Relaxed structures from a DFT study of the gas-phase reaction Ru(C2H5)Cp(CO)2 + B(OH)(OSiH3)2 → Ru(OB(OSiH3)2)Cp(CO)2 + C2H6; second reactant: a molecular model of boron's hydroxyl, surface modeled: silica

They can include metastable forms and fragments. Learned potentials proposed many of the starting structures.

A free molecule (1 B, 7 C, 11 H, 5 O, 1 Ru and 2 Si atoms, singlet), relaxed in ωB97X-D3(BJ):
27
pbc="F F F"
Ru 0.178 0.578 1.226
C -0.174 0.696 3.396
H 0.585 0.456 4.139
C -0.405 1.976 2.823
H 0.148 2.886 3.052
C -1.518 1.865 1.91
H -1.957 2.669 1.323
C -1.959 0.514 1.945
H -2.729 0.089 1.303
C -1.142 -0.222 2.844
H -1.247 -1.278 3.089
C 1.209 1.827 0.254
O 1.816 2.632 -0.278
C 1.641 -0.609 1.341
O 2.518 -1.324 1.488
O -0.503 -0.304 -0.486
B 0.242 -0.639 -1.533
O 1.617 -0.429 -1.594
Si 2.597 -0.827 -2.862
H 2.207 -0.1 -4.096
H 3.971 -0.418 -2.472
H 2.581 -2.289 -3.12
O -0.343 -1.237 -2.65
Si -1.962 -1.547 -2.722
H -2.217 -2.176 -4.043
H -2.764 -0.3 -2.622
H -2.388 -2.488 -1.653

An intermediate (1 B, 9 C, 17 H, 5 O, 1 Ru and 2 Si atoms, singlet), relaxed in ωB97X-D3(BJ):
35
pbc="F F F"
Ru -0.579 1.215 1.454
C 1.726 0.899 0.384
H 2.052 1.157 1.399
H 2.151 -0.09 0.153
C 2.098 1.946 -0.658
H 1.662 1.679 -1.632
H 1.728 2.946 -0.383
H 3.191 2.014 -0.774
C -0.906 -0.948 1.896
H -0.388 -1.698 1.292
C -0.386 -0.279 3.069
H 0.538 -0.524 3.59
C -1.333 0.71 3.45
H -1.245 1.389 4.299
C -2.403 0.706 2.492
H -3.292 1.333 2.524
C -2.143 -0.368 1.561
H -2.732 -0.622 0.681
C -1.358 1.971 -0.158
O -1.897 2.457 -1.027
C 0.053 2.895 2.04
O 0.393 3.892 2.479
O -0.639 -0.184 -1.201
H 0.636 0.589 0.193
B -0.099 -1.316 -1.548
O 0.487 -2.246 -0.636
Si 1.208 -3.641 -1.126
H 1.686 -4.314 0.116
H 0.27 -4.563 -1.816
H 2.389 -3.393 -1.994
O -0.002 -1.754 -2.894
Si -0.59 -0.693 -4.012
H 0.139 0.604 -4.004
H -0.368 -1.327 -5.342
H -2.047 -0.442 -3.866
